Relaxed surfaces of CdNa7OF23Mg8 (Pm)

Miller indices refer to the conventional cell with roughly a = 5.5 Å, b = 15.2 Å, c = 5.3 Å, beta = 89.8°. A slab's termination, or an adsorbate's site, needn't be the most stable one. Unless it was free, the lattice is the bulk crystal's, which may come from another functional.

A (010) slab (1 Cd, 23 F, 8 Mg, 7 Na and 1 O atoms), relaxed in r2SCAN+rVV10 with the first 14 atoms held:
40
Lattice="5.2972 0 0 0.0157 5.4848 0 0 0 28.6283" pbc="T T F"
Mg 2.627 5.473 11.658
Mg 0.041 2.752 11.753
F 1.078 1.148 12.17
F 1.608 3.841 12.184
F 3.159 0.174 13.593
F 4.765 2.927 13.622
Na 0.086 5.194 13.642
Na 2.574 2.428 13.668
F 1.056 1.121 15.137
F 1.588 3.861 15.15
Mg 2.645 0 15.5
Mg 5.292 2.746 15.513
F 3.698 1.634 15.881
F 4.246 4.378 15.891
F 1.563 3.962 7.335
F 1.202 1.257 7.397
Mg 0.165 2.788 7.876
Mg 2.55 0.008 7.974
F 3.941 1.488 8.217
F 4.2 4.275 8.184
Cd 5.288 0.227 9.722
Na 2.766 3.005 9.736
F 0.524 2.617 9.804
O 2.053 5.309 9.809
F 3.821 1.576 11.255
F 4.285 4.367 11.306
Na 5.22 0.3 17.401
F 0.494 2.57 17.409
Na 2.712 3.045 17.399
F 2.158 5.321 17.404
F 3.684 1.647 18.931
F 4.259 4.388 18.929
Mg 5.304 2.737 19.316
Mg 2.644 5.481 19.313
F 1.015 1.08 19.657
F 1.626 3.824 19.653
Na 2.73 2.416 21.033
Na 5.219 5.158 21.032
F 3.062 0.197 21.198
F 4.873 2.941 21.199

A (010) slab (1 Cd, 23 F, 8 Mg, 7 Na and 1 O atoms), relaxed in r2SCAN+rVV10 with the first 14 atoms held:
40
Lattice="5.2972 0 0 0.0157 5.4848 0 0 0 28.522" pbc="T T F"
F 1.078 1.148 12.646
F 1.608 3.841 12.631
Mg 0.041 2.752 13.063
Mg 2.627 5.473 13.157
F 3.814 1.581 13.528
F 4.289 4.371 13.479
Cd 0.019 0.25 15.018
F 0.498 2.599 15.018
Na 2.721 3.02 15.018
O 2.077 5.305 15.018
F 3.814 1.581 16.509
F 4.289 4.371 16.558
Mg 2.627 5.473 16.879
Mg 0.041 2.752 16.974
F 0.415 2.549 7.402
F 2.24 5.296 7.414
Na 0.081 0.33 7.571
Na 2.561 3.075 7.569
F 4.284 4.414 8.949
F 3.666 1.668 8.957
Mg 2.657 0.007 9.304
Mg 5.283 2.754 9.286
F 1.041 1.108 9.67
F 1.605 3.847 9.662
F 3.154 0.174 11.222
Na 2.577 2.423 11.158
F 4.772 2.926 11.191
Na 0.084 5.189 11.181
F 1.081 1.15 17.422
F 1.603 3.844 17.438
F 3.169 0.156 18.803
F 4.753 2.911 18.836
Na 2.546 2.467 18.985
Na 0.113 5.23 18.953
F 1.161 1.209 20.474
F 1.474 3.953 20.478
Mg 5.215 2.723 20.706
Mg 2.732 5.458 20.679
F 3.765 1.537 21.113
F 4.165 4.279 21.146

A (101) slab (3 Cd, 69 F, 24 Mg, 21 Na and 3 O atoms), relaxed in r2SCAN+rVV10 with the first 40 atoms held:
120
Lattice="7.6144 0 0 0 15.2167 0 0 0 25.1251" pbc="T T F"
Na 3.904 3.871 11.226
Na 3.904 11.346 11.226
Na 0.007 3.845 11.352
Na 0.007 11.372 11.352
F 2.433 1.491 11.532
F 5.591 2.387 11.509
F 5.62 5.352 11.509
F 2.552 6.084 11.485
F 2.552 9.133 11.485
F 5.62 9.864 11.509
F 5.591 12.83 11.509
F 2.433 13.726 11.532
Cd 0.433 0 11.69
Na 4.228 0 11.742
Na 0.53 7.608 11.653
Na 4.249 7.608 11.751
O 6.32 0 12.863
F 6.278 7.608 12.934
F 0.341 5.339 13.041
F 0.341 9.877 13.041
F 0.345 2.373 13.076
F 2.743 3.825 13.15
F 2.743 11.392 13.15
F 0.345 12.844 13.076
Mg 6.06 1.861 13.377
Mg 2.219 1.955 13.442
Mg 2.247 5.716 13.404
Mg 6.045 5.702 13.408
Mg 2.247 9.501 13.404
Mg 6.045 9.514 13.408
Mg 2.219 13.261 13.442
Mg 6.06 13.356 13.377
F 1.77 7.608 13.643
F 1.792 0 13.664
F 4.114 1.539 13.808
F 4.148 6.094 13.782
F 4.148 9.123 13.782
F 4.114 13.677 13.808
F 5.814 3.796 13.899
F 5.814 11.421 13.899
Na 0.115 4.105 7.618
Na 0.115 11.112 7.618
F 5.939 1.405 7.704
F 1.622 2.46 7.662
Na 3.352 3.852 7.718
F 1.8 5.49 7.666
F 6.242 6.042 7.683
F 6.242 9.175 7.683
F 1.8 9.726 7.666
Na 3.352 11.365 7.718
F 1.622 12.757 7.662
F 5.939 13.812 7.704
Na 0.258 0 7.889
Na 0.335 7.608 7.95
Na 4.418 7.608 7.914
Cd 4.213 0 8.015
O 2.368 0 8.892
F 2.454 7.608 9.137
F 4.044 5.335 9.227
F 4.044 9.882 9.227
F 3.997 2.348 9.269
F 6.411 3.805 9.335
F 6.411 11.411 9.335
F 3.997 12.869 9.269
Mg 2.081 1.86 9.51
Mg 2.081 13.356 9.51
Mg 5.893 1.95 9.634
Mg 2.14 5.746 9.599
Mg 5.945 5.714 9.601
Mg 2.14 9.471 9.599
Mg 5.945 9.502 9.601
Mg 5.893 13.267 9.634
F 5.482 0 9.934
F 0.174 1.503 9.93
F 0.237 6.093 9.939
F 5.489 7.608 9.863
F 0.237 9.124 9.939
F 0.174 13.714 9.93
F 1.874 3.815 10.008
F 1.874 11.402 10.008
Na 0.191 3.85 15.16
Na 0.191 11.367 15.16
F 6.407 1.514 15.304
F 1.936 2.407 15.305
Na 3.996 3.825 15.308
F 1.938 5.369 15.308
F 6.501 6.082 15.275
F 6.501 9.134 15.275
F 1.938 9.847 15.308
Na 3.996 11.392 15.308
F 1.936 12.809 15.305
F 6.407 13.703 15.304
Cd 4.291 0 15.613
Na 4.358 7.608 15.579
Na 0.528 0 15.682
Na 0.572 7.608 15.653
O 2.565 0 16.791
F 4.287 2.186 16.919
F 4.246 5.535 16.897
F 4.246 9.682 16.897
F 4.287 13.03 16.919
F 6.405 3.838 17.024
F 2.513 7.608 16.978
F 6.405 11.379 17.024
Mg 2.297 1.902 17.173
Mg 6.194 1.921 17.187
Mg 2.297 5.629 17.199
Mg 6.186 5.748 17.159
Mg 6.186 9.469 17.159
Mg 2.297 9.588 17.199
Mg 2.297 13.315 17.173
Mg 6.194 13.296 17.187
F 5.812 0 17.476
F 5.82 7.608 17.521
F 0.413 1.676 17.583
F 0.44 5.977 17.56
F 0.44 9.239 17.56
F 0.413 13.541 17.583
F 2.279 3.788 17.705
F 2.279 11.429 17.705

A (10-1) slab (3 Cd, 69 F, 24 Mg, 21 Na and 3 O atoms), relaxed in r2SCAN+rVV10 with the first 40 atoms held:
120
Lattice="7.6361 0 0 0 15.2167 0 0 0 25.0647" pbc="T T F"
Na 7.53 7.608 11.215
Na 3.797 0 11.328
Cd 7.564 0 11.313
Na 3.807 7.608 11.306
F 1.31 2.373 11.449
F 1.31 12.844 11.449
F 5.858 1.539 11.514
F 1.275 5.339 11.453
F 5.833 6.094 11.478
F 5.833 9.123 11.478
F 1.275 9.877 11.453
F 5.858 13.677 11.514
Na 3.27 3.871 11.633
Na 3.27 11.346 11.633
Na 7.211 3.845 11.727
Na 7.211 11.372 11.727
F 5.153 3.825 12.86
F 5.153 11.392 12.86
F 3.482 6.084 12.993
F 3.482 9.133 12.993
O 1.04 0 13.08
F 3.524 1.491 13.114
F 1.11 7.608 13.125
F 3.524 13.726 13.114
Mg 1.544 1.861 13.358
Mg 5.426 1.955 13.394
Mg 1.575 5.702 13.374
Mg 5.389 5.716 13.365
Mg 1.575 9.514 13.374
Mg 5.389 9.501 13.365
Mg 5.426 13.261 13.394
Mg 1.544 13.356 13.358
F 2.058 3.796 13.622
F 2.058 11.421 13.622
F 7.299 5.352 13.733
F 7.299 9.864 13.733
F 5.634 0 13.829
F 7.298 2.387 13.762
F 5.612 7.608 13.85
F 7.298 12.83 13.762
F 2.129 1.587 7.638
F 5.411 2.302 7.631
F 2.095 6.071 7.647
Na 3.739 7.608 7.608
F 2.095 9.146 7.647
F 5.411 12.915 7.631
F 2.129 13.63 7.638
F 5.245 5.41 7.66
Na 0.454 7.608 7.696
F 5.245 9.807 7.66
Na 6.925 0 7.781
Na 3.591 3.874 7.904
Na 7.021 3.946 7.857
Na 3.591 11.342 7.904
Na 7.021 11.271 7.857
Cd 3.553 0 7.987
F 1.392 3.823 8.975
F 1.392 11.393 8.975
F 7.422 6.074 9.18
F 7.422 9.143 9.18
O 5.132 0 9.269
F 7.465 1.491 9.34
F 7.465 13.725 9.34
F 5.036 7.608 9.373
Mg 1.699 5.686 9.547
Mg 1.699 9.531 9.547
Mg 5.5 1.917 9.576
Mg 1.691 1.995 9.554
Mg 5.504 5.719 9.58
Mg 5.504 9.498 9.58
Mg 1.691 13.222 9.554
Mg 5.5 13.3 9.576
F 5.98 3.813 9.843
F 5.98 11.403 9.843
F 2.015 0 9.919
F 3.589 2.357 9.877
F 3.593 5.313 9.906
F 3.593 9.904 9.906
F 3.589 12.86 9.877
F 1.921 7.608 9.968
Na 3.636 7.608 15.15
Cd 3.639 0 15.238
F 4.994 2.418 15.227
F 4.939 5.376 15.236
Na 7.432 7.608 15.247
F 4.939 9.841 15.236
F 4.994 12.799 15.227
F 1.939 1.545 15.294
F 1.88 6.106 15.269
F 1.88 9.111 15.269
F 1.939 13.672 15.294
Na 7.288 0 15.394
Na 3.281 3.831 15.631
Na 7.063 3.814 15.569
Na 3.281 11.385 15.631
Na 7.063 11.402 15.569
O 5.077 0 16.744
F 7.208 5.884 16.843
F 7.208 9.333 16.843
F 7.253 1.803 16.9
F 1.329 3.838 16.905
F 1.329 11.378 16.905
F 7.253 13.414 16.9
F 5.103 7.608 17.006
Mg 5.264 1.89 17.111
Mg 5.266 5.676 17.126
Mg 1.518 5.784 17.146
Mg 1.518 9.432 17.146
Mg 5.266 9.54 17.126
Mg 5.264 13.326 17.111
Mg 1.534 1.874 17.178
Mg 1.534 13.343 17.178
F 3.38 2.23 17.523
F 5.604 3.812 17.487
F 3.386 5.499 17.506
F 3.386 9.718 17.506
F 5.604 11.405 17.487
F 3.38 12.987 17.523
F 1.566 0 17.611
F 1.503 7.608 17.709

A (100) slab (2 Cd, 46 F, 16 Mg, 14 Na and 2 O atoms), relaxed in r2SCAN+rVV10 with the first 32 atoms held:
80
Lattice="5.2972 0 0 0 15.2167 0 0 0 25.2797" pbc="T T F"
Na 2.59 3.871 10.952
Na 2.59 11.346 10.952
F 0.514 0 11.123
F 0.514 7.608 11.092
Mg 0.057 1.955 11.276
Mg 0.01 5.716 11.27
Mg 0.01 9.501 11.27
Mg 0.057 13.261 11.276
Na 2.737 0 11.544
F 4.781 3.825 11.451
F 4.781 11.392 11.451
Na 2.729 7.608 11.566
F 1.623 2.387 12.365
F 1.603 5.352 12.385
F 1.603 9.864 12.385
F 1.623 12.83 12.365
F 4.304 1.539 12.895
F 4.261 6.094 12.902
F 4.261 9.123 12.902
F 4.304 13.677 12.895
Na 0.102 3.845 13.718
Na 0.102 11.372 13.718
O 2.093 0 13.829
F 2.173 7.608 13.848
Mg 2.643 1.861 13.997
Mg 2.676 5.702 14.009
Mg 2.676 9.514 14.009
Mg 2.643 13.356 13.997
F 3.19 3.796 14.183
F 3.19 11.421 14.183
Cd 0.05 0 14.259
Na 5.253 7.608 14.303
F 4.388 1.766 7.643
F 4.339 5.841 7.613
F 4.339 9.375 7.613
F 4.388 13.451 7.643
O 2.117 0 8.28
Na 5.161 3.836 8.273
F 2.171 7.608 8.288
Na 5.161 11.381 8.273
Cd 0.056 0 8.503
F 2.838 3.794 8.49
F 2.838 11.423 8.49
Mg 2.703 1.796 8.615
Mg 2.729 5.766 8.589
Na 5.257 7.608 8.604
Mg 2.729 9.45 8.589
Mg 2.703 13.421 8.615
F 1.051 2.331 9.625
F 1.055 5.387 9.589
F 1.055 9.83 9.589
F 1.051 12.885 9.625
F 3.713 1.607 10.258
F 3.654 6.027 10.255
F 3.654 9.19 10.255
F 3.713 13.609 10.258
F 1.016 5.415 15.025
F 1.016 9.802 15.025
F 1.064 2.37 15.073
F 1.064 12.846 15.073
F 3.854 1.531 15.613
F 3.854 13.686 15.613
F 3.695 6.011 15.703
F 3.695 9.205 15.703
Na 2.626 3.848 16.624
Na 2.626 11.369 16.624
Mg 0.149 1.997 16.718
Mg 0.079 5.644 16.686
Mg 0.079 9.573 16.686
Mg 0.149 13.219 16.718
F 0.239 0 16.778
F 0.152 7.608 16.766
Na 2.576 0 16.873
F 4.826 3.804 17.031
Na 2.502 7.608 17.035
F 4.826 11.413 17.031
F 1.799 2.02 17.624
F 1.799 13.197 17.624
F 1.684 5.585 17.667
F 1.684 9.632 17.667
